Relaxed structures: I4/mmm Gd2BiO2(103) on Pm-3m HoHg(110)

4 cells of Gd2BiO2(103) on 7 of HoHg(110), with [3-1-1] along [1-1-2]; the film is strained by −1.2% and −3.1% in the plane and +2.6% along its normal. The learned potential PET-MAD placed the film on the substrate, for up to three pairs of terminations. DFT then relaxed up to 6 Å on each side of the interface, with the rest of the substrate held and the rest of the film rigid, and the same atoms of each slab alone.

The interface (16 Bi, 32 Gd, 35 Hg, 35 Ho and 32 O atoms), relaxed in r2SCAN+rVV10:
150
Lattice="-7.32 5.176 0 -10.98 -10.352 0 0 0 38.4" pbc="T T F"
Hg -12.815 -7.772 7.558
Hg -9.155 -7.772 7.558
Ho -14.642 -5.186 7.574
Ho -10.982 -5.186 7.574
Ho -7.322 -5.186 7.574
Hg -12.815 -2.596 7.558
Hg -9.155 -2.596 7.558
Hg -5.495 -2.596 7.558
Ho -10.982 -0.01 7.574
Ho -7.322 -0.01 7.574
Ho -3.662 -0.01 7.574
Hg -9.155 2.58 7.558
Hg -5.495 2.58 7.558
Ho -7.322 5.166 7.574
Ho -10.977 -7.771 10.211
Hg -16.472 -5.18 10.184
Hg -12.812 -5.18 10.184
Hg -9.152 -5.18 10.184
Ho -14.637 -2.595 10.211
Ho -10.977 -2.595 10.211
Ho -7.317 -2.595 10.211
Ho -3.657 -2.595 10.211
Hg -12.812 -0.004 10.184
Hg -9.152 -0.004 10.184
Hg -5.492 -0.004 10.184
Hg -1.832 -0.004 10.184
Ho -7.317 2.581 10.211
Ho -3.657 2.581 10.211
Hg -12.81 -7.764 12.843
Hg -9.15 -7.764 12.843
Ho -14.64 -5.176 12.843
Ho -10.98 -5.176 12.843
Ho -7.32 -5.176 12.843
Hg -12.81 -2.588 12.843
Hg -9.15 -2.588 12.843
Hg -5.49 -2.588 12.843
Ho -10.98 0 12.843
Ho -7.32 0 12.843
Ho -3.66 0 12.843
Ho 0 0 12.843
Hg -9.15 2.588 12.843
Hg -5.49 2.588 12.843
Hg -12.785 -0.205 15.318
Ho -7.346 2.573 15.339
Ho -10.973 -7.772 15.389
Ho -14.559 -7.731 15.397
Hg -9.079 -5.152 15.352
Ho -10.904 -2.661 15.392
Ho -3.784 -2.655 15.408
Hg -1.998 -0.106 15.416
Hg -9.133 0.06 15.414
Ho -14.745 -2.689 15.472
Ho -7.267 -2.483 15.457
Hg -16.373 -5.248 15.584
Hg -12.841 -5.094 15.631
Hg -5.453 0.091 15.588
Hg -5.476 2.633 17.737
Ho -7.16 -5.263 17.828
Hg -12.707 -2.651 17.766
Ho -0.157 -0.017 17.788
Hg -9.314 2.693 17.769
Hg -12.8 -7.685 17.856
Ho -10.721 -5.235 18.032
Hg -8.718 -2.495 18.03
Hg -9.206 -7.965 18.141
Hg -5.299 -2.853 18.105
Ho -10.827 -0.3 18.062
Ho -3.743 0.065 18.233
Ho -7.275 0.37 18.35
Ho -14.71 -5.137 18.634
O -10.753 -0.894 20.133
O -15.731 -6.119 20.348
O -13.621 -4.049 20.263
O -7.788 1.237 20.277
Bi -8.509 -4.153 20.646
Bi -2.29 1.339 20.743
Gd -11.652 -2.918 20.793
Bi -5.385 -1.225 20.765
Bi -10.905 -6.47 20.947
Gd -5.755 2.211 20.973
Gd -9.253 2.966 21.009
Gd -4.93 -4.581 21.089
Gd -14.965 -2.208 21.097
Gd -17.444 -4.724 21.222
Gd -8.804 -0.534 21.246
O -12.984 -1.439 21.72
O -7.27 3.645 21.736
Gd -14.046 -5.67 21.766
O -10.196 1.133 21.793
O -15.559 -4.07 22.109
O -5.207 -4.282 23.248
O -2.376 -1.73 23.2
O -7.916 -6.885 23.294
O -10.6 -9.545 23.362
Bi -9.891 -1.87 24.006
Gd -3.846 -0.177 24.041
Bi -7.244 0.589 24.014
Gd -10.507 1.525 24.041
Gd -12.082 -7.98 24.073
Gd -9.376 -5.324 24.051
Gd -6.627 -2.719 24.078
Gd -13.269 -1.055 24.052
Bi -4.521 3.08 24.091
Gd -7.739 4.041 24.079
Bi -12.535 -4.313 24.156
Gd -15.968 -3.639 24.249
O -10.138 -7.257 24.818
O -7.396 -4.669 24.793
O -4.628 -2.098 24.79
O -1.873 0.44 24.813
O -12.419 -7.578 26.281
O -9.674 -4.99 26.281
O -6.929 -2.402 26.281
O -4.184 0.186 26.281
Gd -10.448 -6.922 27.032
Gd -13.848 -6.049 27.011
Gd -7.703 -4.334 27.032
Gd -11.103 -3.461 27.011
Gd -4.958 -1.745 27.032
Gd -8.358 -0.873 27.011
Gd -2.213 0.843 27.032
Gd -5.613 1.715 27.011
Bi -17.193 -5.176 27.124
Bi -14.448 -2.588 27.124
Bi -11.703 0 27.124
Bi -8.958 2.588 27.124
O -11.891 -5.376 27.769
O -9.146 -2.788 27.769
O -6.401 -0.2 27.769
O -3.656 2.388 27.769
O -14.113 -5.764 29.247
O -11.368 -3.176 29.247
O -8.623 -0.588 29.247
O -5.878 2 29.247
Gd -12.147 -5.099 29.918
Gd -9.402 -2.511 29.918
Gd -6.657 0.077 29.918
Gd -3.912 2.665 29.918
Bi -11.507 -8.556 30.054
Bi -8.762 -5.968 30.054
Gd -15.488 -4.299 30.117
Bi -6.017 -3.38 30.054
Gd -12.743 -1.711 30.117
Bi -3.272 -0.792 30.054
Gd -9.998 0.877 30.117
Gd -7.253 3.465 30.117
O -16.28 -6.21 30.841
O -13.535 -3.622 30.841
O -10.79 -1.034 30.841
O -8.045 1.554 30.841

The strained slab of I4/mmm Gd2BiO2(103) alone (16 Bi, 32 Gd and 32 O atoms), relaxed in r2SCAN+rVV10:
80
Lattice="-7.32 5.176 0 -10.98 -10.352 0 0 0 24" pbc="T T F"
O -16.319 -6.086 6.652
O -13.574 -3.497 6.652
O -10.829 -0.909 6.652
O -8.084 1.679 6.652
Gd -14.345 -5.429 7.39
Gd -11.601 -2.841 7.39
Gd -8.856 -0.253 7.39
Gd -6.111 2.335 7.39
Bi -11.033 -6.308 7.466
Bi -8.287 -3.721 7.465
Bi -5.539 -1.13 7.465
Bi -2.795 1.459 7.466
Gd -10.413 -9.756 7.565
Gd -7.668 -7.168 7.565
Gd -4.923 -4.579 7.565
Gd -2.178 -1.991 7.565
O -15.742 -3.941 8.268
O -12.997 -1.353 8.268
O -10.252 1.235 8.268
O -7.508 3.822 8.268
O -10.669 -9.474 9.741
O -7.924 -6.886 9.741
O -5.179 -4.298 9.741
O -2.434 -1.71 9.741
Gd -12.131 -7.905 10.468
Bi -15.472 -7.051 10.474
Gd -9.386 -5.317 10.468
Bi -12.717 -4.453 10.474
Gd -16.021 -3.638 10.517
Gd -6.641 -2.73 10.467
Bi -9.97 -1.863 10.473
Gd -13.276 -1.05 10.517
Gd -3.897 -0.141 10.467
Bi -7.237 0.712 10.473
Gd -10.531 1.539 10.517
Gd -7.786 4.127 10.517
O -10.142 -7.267 11.252
O -7.397 -4.68 11.252
O -4.652 -2.091 11.252
O -1.907 0.497 11.252
O -12.428 -7.578 12.7
O -9.683 -4.99 12.7
O -6.938 -2.402 12.7
O -4.193 0.186 12.7
Gd -13.856 -6.049 13.43
Gd -11.111 -3.461 13.43
Gd -8.366 -0.873 13.43
Gd -5.621 1.715 13.43
Gd -10.456 -6.921 13.451
Bi -17.201 -5.176 13.543
Gd -7.711 -4.333 13.451
Bi -14.456 -2.588 13.543
Gd -4.966 -1.745 13.451
Bi -11.711 0 13.543
Gd -2.221 0.843 13.451
Bi -8.966 2.588 13.543
O -11.899 -5.376 14.188
O -9.154 -2.788 14.188
O -6.409 -0.2 14.188
O -3.664 2.388 14.188
O -14.121 -5.764 15.666
O -11.376 -3.176 15.666
O -8.631 -0.588 15.666
O -5.886 2 15.666
Gd -12.155 -5.099 16.337
Gd -9.41 -2.511 16.337
Gd -6.665 0.077 16.337
Gd -3.92 2.665 16.337
Bi -11.515 -8.556 16.473
Bi -8.77 -5.968 16.473
Gd -15.497 -4.299 16.536
Bi -6.025 -3.38 16.473
Gd -12.752 -1.711 16.536
Bi -3.28 -0.792 16.473
Gd -10.007 0.877 16.536
Gd -7.262 3.465 16.536
O -16.288 -6.21 17.26
O -13.543 -3.622 17.26
O -10.798 -1.034 17.26
O -8.053 1.554 17.26
